Relaxed point defects in Cd2OS (I-42d)

Each is one defect in a periodic cell, named by the atoms that it adds and removes. Nearby atoms may have rearranged, and its site needn't be the most stable one. Unless it was free, the lattice is the bulk crystal's, which may come from another functional.

Co in place of one Cd atom (Cd23CoO12S12, charge +1, atomic moments summing to 3.7 μB), loosely relaxed in HSE06:
48
Lattice="2.7392 -8.2176 -5.4022 2.7392 8.2176 -5.4022 8.2176 -2.7392 5.4022" pbc="T T T"
O 5.496 -2.75 -8.073
Cd 6.859 -1.594 -6.767
Cd 4.128 1.601 -6.769
Cd 4.132 -3.854 -6.726
O 8.187 -2.737 -5.418
S 5.479 0.017 -5.383
S 10.88 -0.006 -5.448
O 2.786 2.727 -5.434
O 8.213 2.731 -5.4
S 5.492 5.428 -5.405
S 5.303 -5.599 -5.263
O 2.908 -8.017 -5.207
Co 3.732 -6.844 -4.053
Cd 7.092 -4.127 -4.087
Cd 12.63 -4.087 -3.974
Cd 3.807 -1.36 -4.047
Cd 9.247 -1.363 -4.037
Cd 7.094 1.409 -4.008
Cd 3.833 4.087 -4.036
S 5.319 -8.11 -2.86
O 2.888 -5.671 -2.915
O 8.208 -5.483 -2.741
S 5.472 -2.747 -2.727
S 10.943 -2.718 -2.723
O 2.735 0.019 -2.678
O 8.198 0.024 -2.679
S 5.446 2.748 -2.611
Cd 9.619 -9.8 -1.357
Cd 6.8 -6.563 -1.421
Cd 4.146 -4.412 -1.391
Cd 9.573 -4.393 -1.375
Cd 9.605 1.09 -1.354
Cd 1.42 -1.077 -1.305
Cd 6.828 -1.096 -1.343
Cd 4.073 1.097 -1.285
Cd 6.873 4.401 -1.329
O 10.955 -5.478 -0.014
S 8.211 -2.75 -0.012
O 5.484 0.013 0.028
S 8.295 2.791 0.003
Cd 9.835 -6.868 1.264
Cd 9.887 -1.388 1.309
Cd 6.627 1.392 1.331
Cd 6.588 -4.118 1.361
Cd 4.382 -1.367 1.35
S 8.288 -5.475 2.724
O 5.502 -2.707 2.723
S 8.266 -0.002 2.681

Co in place of one Cd atom (Cd23CoO12S12, atomic moments summing to 2.8 μB), relaxed in HSE06:
48
Lattice="2.7392 -8.2176 -5.4022 2.7392 8.2176 -5.4022 8.2176 -2.7392 5.4022" pbc="T T T"
O 5.498 -2.741 -8.088
Cd 6.87 -1.6 -6.767
Cd 4.145 1.625 -6.789
Cd 4.137 -3.849 -6.74
O 8.199 -2.737 -5.407
S 5.473 0.001 -5.377
S 10.907 0.007 -5.433
O 2.777 2.73 -5.426
O 8.209 2.734 -5.407
O 2.831 -8.081 -5.279
S 5.346 -5.556 -5.304
Co 3.787 -6.845 -4.056
Cd 7.08 -4.135 -4.097
Cd 3.848 4.105 -4.051
Cd 12.657 -4.055 -4.009
Cd 3.802 -1.378 -4.038
Cd 9.281 -1.367 -4.04
Cd 7.105 1.394 -4.029
S 5.359 -8.146 -2.822
O 2.814 -5.613 -2.836
O 8.201 -5.483 -2.73
S 5.474 -2.741 -2.709
S 10.935 -2.738 -2.698
O 2.732 0.01 -2.682
O 8.213 0.021 -2.684
S 5.467 2.751 -2.641
Cd 6.793 -6.588 -1.419
Cd 4.109 -4.439 -1.417
Cd 9.565 -4.408 -1.358
Cd 9.618 1.106 -1.359
Cd 9.634 -9.831 -1.323
Cd 1.382 -1.055 -1.285
Cd 6.827 -1.084 -1.347
Cd 4.061 1.119 -1.295
Cd 6.878 4.405 -1.328
O 10.951 -5.49 -0.01
S 2.771 -2.773 -0.02
S 8.213 -2.739 -0.009
O 5.47 0.01 0.014
S 8.284 2.777 0.014
Cd 9.876 -6.9 1.313
Cd 9.885 -1.378 1.325
Cd 6.598 1.389 1.328
Cd 6.575 -4.115 1.354
Cd 4.369 -1.357 1.375
S 8.276 -5.462 2.703
O 5.506 -2.713 2.722
S 8.239 0.007 2.679

Co in place of one Cd atom (Cd23CoO12S12, charge +3, atomic moments summing to 3.8 μB), loosely relaxed in HSE06:
48
Lattice="2.7392 -8.2176 -5.4022 2.7392 8.2176 -5.4022 8.2176 -2.7392 5.4022" pbc="T T T"
O 5.483 -2.761 -8.067
Cd 4.071 -3.824 -6.767
Cd 4.123 1.565 -6.768
Cd 6.815 -1.639 -6.733
O 2.788 2.73 -5.462
O 8.183 -2.733 -5.422
S 5.496 0.016 -5.377
S 10.88 0 -5.431
O 8.201 2.729 -5.393
S 5.476 5.44 -5.401
S 5.284 -5.641 -5.273
O 2.923 -7.959 -5.159
Co 3.83 -6.835 -4.056
Cd 7.12 -4.11 -4.068
Cd 3.816 -1.365 -4.058
Cd 9.217 -1.337 -4.052
Cd 7.081 1.415 -3.984
Cd 3.827 4.077 -4.035
Cd 12.657 -4.057 -3.938
O 2.91 -5.72 -2.959
S 5.3 -8.072 -2.854
O 8.213 -5.505 -2.763
S 5.469 -2.759 -2.727
S 10.883 -2.727 -2.721
O 2.743 0.013 -2.691
O 8.192 0.018 -2.654
S 5.441 2.765 -2.599
Cd 9.602 -9.777 -1.367
Cd 6.821 -6.528 -1.386
Cd 4.142 -4.399 -1.367
Cd 9.576 -4.439 -1.382
Cd 9.604 1.076 -1.357
Cd 1.446 -1.058 -1.309
Cd 6.816 -1.109 -1.341
Cd 4.113 1.059 -1.327
Cd 6.872 4.411 -1.32
O 10.941 -5.496 -0.002
S 8.245 -2.784 0.004
O 5.48 -0.002 0.03
S 8.357 2.825 0.004
Cd 9.828 -6.88 1.269
Cd 4.388 -1.389 1.329
Cd 9.925 -1.372 1.31
Cd 6.635 1.385 1.301
Cd 6.529 -4.113 1.36
S 8.257 -5.415 2.709
O 5.497 -2.698 2.721
S 8.271 -0.01 2.655

Co in place of one Cd atom (Cd23CoO12S12, charge -1, atomic moments summing to 2.3 μB), loosely relaxed in HSE06:
48
Lattice="2.7392 -8.2176 -5.4022 2.7392 8.2176 -5.4022 8.2176 -2.7392 5.4022" pbc="T T T"
O 5.496 -2.741 -8.092
Cd 6.867 -1.6 -6.769
Cd 4.153 1.628 -6.789
Cd 4.142 -3.845 -6.737
O 8.196 -2.738 -5.412
S 5.473 -0.001 -5.372
S 10.911 0.01 -5.424
O 2.78 2.728 -5.431
O 8.204 2.737 -5.41
O 2.828 -8.073 -5.274
S 5.347 -5.561 -5.299
Co 3.784 -6.843 -4.062
Cd 7.086 -4.135 -4.099
Cd 3.842 4.103 -4.052
Cd 12.658 -4.055 -4.012
Cd 3.796 -1.384 -4.035
Cd 9.278 -1.37 -4.044
Cd 7.113 1.397 -4.028
S 5.355 -8.135 -2.824
O 2.816 -5.619 -2.847
O 8.201 -5.485 -2.735
S 5.476 -2.745 -2.708
S 10.938 -2.737 -2.699
O 2.73 0.005 -2.68
O 8.212 0.017 -2.687
S 5.469 2.753 -2.644
Cd 6.795 -6.578 -1.414
Cd 4.098 -4.442 -1.417
Cd 9.564 -4.413 -1.36
Cd 9.617 1.099 -1.363
Cd 9.627 -9.834 -1.321
Cd 6.833 -1.082 -1.343
Cd 1.376 -1.049 -1.282
Cd 4.063 1.114 -1.297
Cd 6.88 4.409 -1.327
O 10.951 -5.492 -0.013
S 2.768 -2.767 -0.015
S 8.218 -2.74 -0.003
O 5.469 0.007 0.013
S 8.286 2.775 0.014
Cd 9.878 -6.896 1.317
Cd 9.895 -1.375 1.327
Cd 6.598 1.385 1.327
Cd 6.568 -4.117 1.354
Cd 4.37 -1.351 1.383
S 8.276 -5.461 2.704
O 5.505 -2.714 2.721
S 8.242 0.006 2.682

Cr in place of one Cd atom (Cd23CrO12S12, charge +4), loosely relaxed in r2SCAN:
48
Lattice="2.7392 -8.2176 -5.4022 2.7392 8.2176 -5.4022 8.2176 -2.7392 5.4022" pbc="T T T"
O 5.481 -2.783 -8.032
Cd 4.058 -3.83 -6.732
Cd 6.819 -1.67 -6.74
Cd 4.01 1.49 -6.626
S 10.815 -0.011 -5.482
O 8.17 -2.73 -5.419
S 5.627 0.084 -5.422
O 2.734 2.685 -5.381
S 5.298 -5.678 -5.275
O 8.229 2.758 -5.331
S 5.382 5.459 -5.269
O 3.106 -7.837 -5.004
Cd 3.897 -1.308 -4.181
Cr 4 -6.849 -4.061
Cd 7.147 -4.076 -4.036
Cd 9.169 -1.315 -4.049
Cd 3.753 3.994 -3.973
Cd 12.531 -4.216 -3.896
Cd 7.125 1.473 -3.914
O 3.097 -5.857 -3.135
S 5.296 -8.014 -2.845
O 8.212 -5.485 -2.764
S 5.41 -2.756 -2.769
S 10.96 -2.641 -2.817
O 2.798 -0.007 -2.747
O 8.182 5.49 -2.694
O 8.154 0.003 -2.648
S 10.962 2.637 -2.638
S 5.414 2.763 -2.559
Cd 1.584 -1.292 -1.558
Cd 9.469 -9.667 -1.532
Cd 9.585 -4.3 -1.465
Cd 6.835 -6.424 -1.353
Cd 4.149 0.998 -1.361
Cd 6.803 -1.126 -1.341
Cd 9.553 0.996 -1.295
Cd 6.862 4.406 -1.299
Cd 4.242 -4.196 -1.131
O 10.946 -5.412 -0.067
S 8.178 -2.789 -0.019
S 8.294 2.779 -0.026
O 5.463 -0.01 0.06
Cd 9.665 -6.706 1.08
Cd 9.834 -1.458 1.315
Cd 4.392 -1.407 1.315
Cd 6.632 1.398 1.302
Cd 6.627 -4.122 1.45
S 8.297 0.005 2.678

Cr in place of one Cd atom (Cd23CrO12S12, charge +2, atomic moments summing to 1.8 μB), loosely relaxed in r2SCAN:
48
Lattice="2.7392 -8.2176 -5.4022 2.7392 8.2176 -5.4022 8.2176 -2.7392 5.4022" pbc="T T T"
O 5.493 -2.763 -8.058
Cd 6.838 -1.608 -6.757
Cd 4.109 -3.847 -6.725
Cd 4.11 1.573 -6.745
S 10.861 -0.007 -5.454
O 8.175 -2.732 -5.427
S 5.51 0.03 -5.374
O 2.786 2.716 -5.435
O 8.201 2.74 -5.392
S 5.461 5.445 -5.385
S 5.31 -5.641 -5.262
O 2.947 -7.929 -5.114
Cr 3.848 -6.841 -4.057
Cd 7.118 -4.115 -4.075
Cd 3.802 -1.351 -4.071
Cd 12.624 -4.105 -3.952
Cd 9.221 -1.357 -4.04
Cd 7.109 1.426 -3.979
Cd 3.806 4.063 -4.023
O 2.924 -5.757 -3.024
S 5.307 -8.065 -2.858
O 8.216 -5.486 -2.751
S 5.443 -2.758 -2.742
S 10.937 -2.703 -2.74
O 2.731 0.009 -2.681
O 8.189 0.014 -2.67
S 5.438 2.762 -2.597
Cd 9.586 -9.761 -1.394
Cd 6.819 -6.512 -1.397
Cd 9.582 -4.386 -1.388
Cd 4.148 -4.369 -1.336
Cd 1.418 -1.097 -1.344
Cd 6.826 -1.111 -1.345
Cd 4.108 1.058 -1.321
Cd 9.596 1.064 -1.344
Cd 6.876 4.411 -1.319
O 10.949 -5.482 -0.016
S 8.206 -2.767 -0.013
O 5.484 0.002 0.033
S 8.317 2.798 -0.006
Cd 9.804 -6.854 1.243
Cd 4.39 -1.377 1.337
Cd 9.886 -1.406 1.297
Cd 6.633 1.397 1.312
Cd 6.584 -4.119 1.38
S 8.273 -5.49 2.735
O 5.492 -2.702 2.721
S 8.277 -0.001 2.672

Cr in place of one Cd atom (Cd23CrO12S12, atomic moments summing to 3.3 μB), loosely relaxed in r2SCAN:
48
Lattice="2.7392 -8.2176 -5.4022 2.7392 8.2176 -5.4022 8.2176 -2.7392 5.4022" pbc="T T T"
O 5.505 -2.735 -8.088
Cd 6.882 -1.608 -6.753
Cd 4.188 1.643 -6.769
Cd 4.126 -3.806 -6.743
O 2.824 -8.149 -5.366
O 8.213 -2.742 -5.395
S 5.482 -0.006 -5.364
O 2.799 2.724 -5.423
S 5.504 5.439 -5.407
S 5.303 -5.529 -5.295
Cr 3.626 -6.832 -4.11
Cd 7.079 -4.136 -4.098
Cd 12.657 -4.091 -4.033
Cd 3.796 -1.364 -4.027
Cd 9.288 -1.368 -4.033
Cd 7.116 1.401 -4.027
Cd 3.848 4.093 -4.029
S 5.321 -8.132 -2.819
O 2.888 -5.57 -2.781
O 8.196 -5.474 -2.721
S 5.485 -2.719 -2.702
S 10.977 -2.726 -2.693
O 2.726 0.017 -2.673
O 8.215 0.019 -2.684
S 5.458 2.728 -2.616
Cd 9.636 -9.855 -1.371
Cd 6.797 -6.608 -1.422
Cd 4.152 -4.409 -1.378
Cd 9.561 -4.388 -1.362
Cd 9.626 1.074 -1.354
Cd 1.379 -1.112 -1.334
Cd 6.807 -1.044 -1.344
Cd 4.023 1.122 -1.259
Cd 6.869 4.411 -1.337
S 8.199 -8.237 -0.039
O 5.499 -5.493 0.007
O 10.947 -5.46 -0.009
S 8.212 -2.712 -0.02
O 5.444 0.019 0.037
S 8.279 2.759 -0.007
Cd 9.916 -6.913 1.299
Cd 6.592 -4.116 1.345
Cd 9.892 -1.372 1.328
Cd 6.586 1.395 1.337
Cd 4.345 -1.348 1.402
S 8.278 -5.511 2.673
O 5.503 -2.73 2.704
S 8.247 0.025 2.679

Cr in place of one Cd atom (Cd23CrO12S12, charge +1, atomic moments summing to 2.6 μB), loosely relaxed in r2SCAN:
48
Lattice="2.7392 -8.2176 -5.4022 2.7392 8.2176 -5.4022 8.2176 -2.7392 5.4022" pbc="T T T"
O 5.494 -2.768 -8.066
Cd 6.845 -1.596 -6.769
Cd 4.163 1.633 -6.791
Cd 4.13 -3.85 -6.712
O 8.191 -2.715 -5.427
S 5.488 0.03 -5.382
O 2.795 2.714 -5.44
O 8.199 2.738 -5.403
S 5.484 5.435 -5.389
O 2.89 -8.088 -5.229
S 5.314 -5.589 -5.215
Cr 3.74 -6.849 -4.075
Cd 7.118 -4.097 -4.072
Cd 12.633 -4.126 -3.999
Cd 3.806 -1.35 -4.047
Cd 9.261 -1.345 -4.048
Cd 7.097 1.423 -3.998
Cd 3.825 4.07 -4.032
S 5.297 -8.086 -2.882
O 2.918 -5.612 -2.913
O 8.213 -5.474 -2.732
S 5.472 -2.723 -2.718
S 10.965 -2.705 -2.735
O 2.728 0.009 -2.667
O 8.2 0.023 -2.686
S 5.429 2.738 -2.591
Cd 9.631 -9.844 -1.358
Cd 6.788 -6.541 -1.423
Cd 4.129 -4.387 -1.384
Cd 9.588 -4.382 -1.378
Cd 9.608 1.066 -1.352
Cd 1.391 -1.107 -1.327
Cd 6.828 -1.074 -1.338
Cd 4.054 1.081 -1.265
Cd 6.868 4.404 -1.327
S 8.159 -8.22 -0.077
O 10.958 -5.468 -0.013
S 8.214 -2.744 -0.016
O 5.475 0.01 0.046
S 8.281 2.76 -0.003
Cd 9.846 -6.864 1.269
Cd 9.9 -1.398 1.308
Cd 6.58 -4.119 1.352
Cd 4.379 -1.375 1.36
Cd 6.618 1.381 1.352
S 8.263 -5.498 2.701
O 5.5 -2.72 2.72
S 8.276 -0.008 2.693

Cr in place of one Cd atom (Cd23CrO12S12, charge +3, atomic moments summing to 0.9 μB), loosely relaxed in r2SCAN:
48
Lattice="2.7392 -8.2176 -5.4022 2.7392 8.2176 -5.4022 8.2176 -2.7392 5.4022" pbc="T T T"
O 5.486 -2.786 -8.027
Cd 6.846 -1.613 -6.777
Cd 4.124 -3.874 -6.674
Cd 4.029 1.512 -6.642
S 10.838 -0.015 -5.462
O 8.164 -2.729 -5.432
S 5.565 0.05 -5.397
O 2.741 2.709 -5.397
O 8.229 2.738 -5.364
S 5.419 5.441 -5.334
S 5.328 -5.677 -5.226
O 3.073 -7.895 -5.076
Cr 3.88 -6.857 -4.06
Cd 7.142 -4.103 -4.057
Cd 3.85 -1.322 -4.114
Cd 9.178 -1.343 -4.049
Cd 7.113 1.45 -3.952
Cd 3.776 4.029 -3.992
Cd 12.533 -4.216 -3.888
O 3.037 -5.816 -3.079
S 5.313 -8.04 -2.87
S 5.438 -2.752 -2.759
S 10.951 -2.661 -2.781
O 8.229 -5.482 -2.75
O 2.767 0.015 -2.708
O 8.173 0.01 -2.665
S 10.987 2.687 -2.638
S 5.424 2.76 -2.587
Cd 9.484 -9.68 -1.523
Cd 1.513 -1.189 -1.451
Cd 6.828 -6.481 -1.393
Cd 9.596 -4.343 -1.426
Cd 6.823 -1.118 -1.342
Cd 4.132 1.04 -1.328
Cd 9.568 1.03 -1.323
Cd 6.853 4.416 -1.325
Cd 4.229 -4.263 -1.218
O 10.963 -5.441 -0.04
S 8.197 -2.78 -0.015
O 5.487 -0.006 0.038
S 8.291 2.793 -0.037
Cd 9.713 -6.747 1.139
Cd 4.375 -1.377 1.309
Cd 9.843 -1.425 1.32
Cd 6.629 1.401 1.303
Cd 6.61 -4.125 1.411
O 5.451 -2.718 2.688
S 8.288 0.024 2.686

Cr in place of one Cd atom (Cd23CrO12S12, charge +3, atomic moments summing to 0.9 μB), relaxed in HSE06:
48
Lattice="2.7392 -8.2176 -5.4022 2.7392 8.2176 -5.4022 8.2176 -2.7392 5.4022" pbc="T T T"
O 5.483 -2.791 -8.009
Cd 6.84 -1.605 -6.769
Cd 4.116 -3.893 -6.667
Cd 3.985 1.474 -6.595
O 8.161 -2.719 -5.426
S 5.567 0.049 -5.383
S 10.828 -0.001 -5.448
O 8.24 2.74 -5.354
S 5.42 5.421 -5.33
S 5.363 -5.676 -5.243
O 3.126 -7.901 -5.072
Cr 3.909 -6.869 -4.074
Cd 7.141 -4.101 -4.055
Cd 3.861 -1.336 -4.119
Cd 9.183 -1.334 -4.048
Cd 3.778 4.026 -3.978
Cd 12.504 -4.242 -3.857
Cd 7.113 1.448 -3.95
O 3.086 -5.846 -3.11
S 5.342 -8.049 -2.858
O 8.229 -5.476 -2.752
S 5.449 -2.746 -2.765
S 10.948 -2.653 -2.789
O 2.775 0.002 -2.718
O 8.178 0.014 -2.662
O 8.167 5.504 -2.72
S 10.97 2.696 -2.639
S 5.431 2.761 -2.593
Cd 9.434 -9.636 -1.558
Cd 1.539 -1.218 -1.469
Cd 6.828 -6.474 -1.397
Cd 9.597 -4.328 -1.436
Cd 6.834 -1.129 -1.344
Cd 4.136 1.037 -1.343
Cd 9.563 1.039 -1.314
Cd 6.843 4.415 -1.318
Cd 4.266 -4.242 -1.202
O 10.959 -5.44 -0.05
S 8.204 -2.783 -0.014
O 5.485 -0.013 0.024
O 10.939 -0.028 0.028
S 8.281 2.793 -0.032
Cd 9.675 -6.707 1.116
Cd 4.36 -1.371 1.295
Cd 9.822 -1.43 1.338
Cd 6.615 1.401 1.293
Cd 6.614 -4.109 1.413
S 8.276 0.036 2.671

Cr in place of one Cd atom (Cd23CrO12S12, charge +2, atomic moments summing to 1.8 μB), loosely relaxed in HSE06:
48
Lattice="2.7392 -8.2176 -5.4022 2.7392 8.2176 -5.4022 8.2176 -2.7392 5.4022" pbc="T T T"
O 5.493 -2.762 -8.052
Cd 4.105 -3.857 -6.733
Cd 6.833 -1.605 -6.75
Cd 4.094 1.556 -6.732
O 8.173 -2.731 -5.421
S 5.507 0.028 -5.37
S 10.86 0.001 -5.45
O 2.777 2.719 -5.429
O 8.212 2.74 -5.384
S 5.467 5.442 -5.377
S 5.307 -5.65 -5.255
O 2.95 -7.933 -5.119
Cr 3.824 -6.843 -4.055
Cd 7.113 -4.115 -4.069
Cd 3.811 -1.358 -4.076
Cd 9.227 -1.351 -4.041
Cd 7.1 1.426 -3.981
Cd 3.813 4.065 -4.021
Cd 12.615 -4.112 -3.943
O 2.925 -5.756 -3.018
S 5.31 -8.059 -2.865
O 8.215 -5.486 -2.753
S 5.45 -2.755 -2.744
S 10.933 -2.706 -2.741
O 2.742 0.009 -2.691
O 8.19 0.02 -2.673
S 5.441 2.761 -2.599
Cd 9.573 -9.741 -1.401
Cd 6.822 -6.513 -1.396
Cd 9.577 -4.38 -1.389
Cd 1.445 -1.115 -1.357
Cd 6.83 -1.116 -1.35
Cd 4.171 -4.353 -1.322
Cd 4.11 1.058 -1.324
Cd 9.596 1.074 -1.345
Cd 6.872 4.406 -1.315
O 10.953 -5.48 -0.027
S 8.203 -2.765 -0.014
O 5.484 -0.002 0.025
S 8.309 2.796 -0.001
Cd 9.802 -6.844 1.229
Cd 4.394 -1.38 1.33
Cd 9.875 -1.406 1.3
Cd 6.631 1.393 1.31
Cd 6.595 -4.116 1.387
S 8.278 -5.493 2.731
O 5.488 -2.701 2.724
S 8.273 0 2.667

Cr in place of one Cd atom (Cd23CrO12S12, charge +1, atomic moments summing to 2.6 μB), relaxed in HSE06:
48
Lattice="2.7392 -8.2176 -5.4022 2.7392 8.2176 -5.4022 8.2176 -2.7392 5.4022" pbc="T T T"
O 5.494 -2.773 -8.061
Cd 6.848 -1.599 -6.771
Cd 4.148 1.632 -6.782
Cd 4.124 -3.858 -6.713
O 8.189 -2.721 -5.422
S 5.491 0.03 -5.393
O 2.785 2.722 -5.433
O 8.209 2.732 -5.408
S 5.493 5.42 -5.394
O 2.906 -8.107 -5.229
S 5.305 -5.578 -5.203
Cr 3.712 -6.847 -4.06
Cd 7.107 -4.097 -4.065
Cd 3.817 -1.348 -4.055
Cd 9.27 -1.345 -4.053
Cd 12.63 -4.132 -3.992
Cd 7.096 1.418 -4.005
Cd 3.836 4.07 -4.029
S 5.305 -8.114 -2.897
O 2.899 -5.59 -2.909
O 8.208 -5.476 -2.733
S 5.476 -2.712 -2.716
S 10.967 -2.705 -2.737
O 2.737 0.009 -2.67
O 8.206 0.023 -2.689
S 5.436 2.734 -2.596
Cd 9.634 -9.842 -1.353
Cd 6.785 -6.564 -1.432
Cd 4.146 -4.385 -1.392
Cd 9.582 -4.37 -1.384
Cd 9.607 1.081 -1.352
Cd 1.415 -1.118 -1.323
Cd 6.832 -1.071 -1.338
Cd 4.045 1.096 -1.258
Cd 6.866 4.397 -1.326
S 8.165 -8.22 -0.072
O 10.957 -5.459 -0.021
S 8.215 -2.737 -0.015
O 5.469 0.009 0.04
S 8.276 2.765 0.004
Cd 9.832 -6.843 1.261
Cd 6.586 -4.116 1.348
Cd 9.893 -1.392 1.318
Cd 6.615 1.378 1.35
Cd 4.38 -1.384 1.354
S 8.262 -5.485 2.708
O 5.501 -2.721 2.725
S 8.268 -0.01 2.694

Cr in place of one Cd atom (Cd23CrO12S12, atomic moments summing to 3.4 μB), relaxed in HSE06:
48
Lattice="2.7392 -8.2176 -5.4022 2.7392 8.2176 -5.4022 8.2176 -2.7392 5.4022" pbc="T T T"
O 5.506 -2.746 -8.086
Cd 6.889 -1.605 -6.768
Cd 4.141 -3.835 -6.734
Cd 4.161 1.646 -6.745
O 2.839 -8.176 -5.373
O 8.207 -2.748 -5.396
S 5.494 0.004 -5.38
O 2.777 2.736 -5.409
O 8.236 2.72 -5.393
S 5.515 5.439 -5.4
S 5.303 -5.547 -5.285
Cr 3.539 -6.832 -4.067
Cd 7.063 -4.14 -4.096
Cd 12.656 -4.11 -4.038
Cd 3.821 -1.363 -4.048
Cd 9.301 -1.376 -4.041
Cd 7.12 1.391 -4.02
Cd 3.859 4.095 -4.031
S 5.339 -8.136 -2.815
O 2.831 -5.522 -2.759
O 8.196 -5.475 -2.722
S 5.488 -2.717 -2.703
S 10.994 -2.724 -2.706
O 2.742 0.011 -2.691
O 8.228 0.006 -2.685
S 5.465 2.728 -2.627
Cd 9.643 -9.859 -1.378
Cd 6.801 -6.617 -1.417
Cd 4.163 -4.399 -1.371
Cd 9.572 -4.382 -1.376
Cd 9.619 1.09 -1.353
Cd 1.415 -1.122 -1.34
Cd 6.823 -1.058 -1.338
Cd 4.024 1.13 -1.265
Cd 6.868 4.404 -1.339
S 8.212 -8.239 -0.036
O 10.953 -5.461 -0.019
S 8.222 -2.723 -0.019
O 5.455 0.021 0.022
S 8.267 2.763 -0.005
Cd 9.884 -6.867 1.303
Cd 6.589 -4.108 1.342
Cd 9.882 -1.372 1.337
Cd 6.586 1.394 1.335
Cd 4.346 -1.335 1.392
S 8.259 -5.489 2.687
O 5.495 -2.725 2.701
S 8.24 0.024 2.677

Cr in place of one Cd atom (Cd23CrO12S12, charge +4), loosely relaxed in HSE06:
48
Lattice="2.7392 -8.2176 -5.4022 2.7392 8.2176 -5.4022 8.2176 -2.7392 5.4022" pbc="T T T"
O 5.48 -2.789 -8.024
Cd 4.03 -3.83 -6.76
Cd 6.793 -1.691 -6.705
Cd 3.98 1.462 -6.595
S 10.805 0.005 -5.488
O 8.176 -2.73 -5.409
S 5.616 0.073 -5.409
S 5.292 -5.686 -5.279
O 8.233 2.763 -5.317
S 5.387 5.464 -5.264
O 3.129 -7.827 -4.984
Cd 3.904 -1.323 -4.185
Cr 4.01 -6.849 -4.062
Cd 9.182 -1.305 -4.051
Cd 7.16 -4.063 -4.014
Cd 3.761 3.995 -3.974
Cd 12.517 -4.229 -3.88
Cd 7.109 1.47 -3.915
O 3.123 -5.872 -3.153
S 5.293 -8.004 -2.843
O 8.214 -5.484 -2.762
S 5.413 -2.76 -2.767
S 10.952 -2.641 -2.816
O 2.805 -0.019 -2.758
O 8.157 0.008 -2.656
O 8.172 5.498 -2.694
S 10.961 2.637 -2.64
S 5.417 2.77 -2.564
Cd 1.62 -1.33 -1.585
Cd 9.436 -9.633 -1.548
Cd 9.586 -4.288 -1.466
Cd 6.816 -1.14 -1.352
Cd 4.166 0.985 -1.385
Cd 6.848 -6.398 -1.335
Cd 9.546 1.004 -1.295
Cd 6.861 4.398 -1.295
Cd 4.27 -4.166 -1.098
O 10.948 -5.411 -0.08
S 8.178 -2.791 -0.017
O 5.47 -0.018 0.042
O 10.94 -0.047 0.028
S 8.289 2.775 -0.02
Cd 9.64 -6.675 1.051
Cd 9.827 -1.459 1.319
Cd 4.41 -1.418 1.289
Cd 6.626 1.393 1.298
Cd 6.633 -4.115 1.461
S 8.285 -0.002 2.671
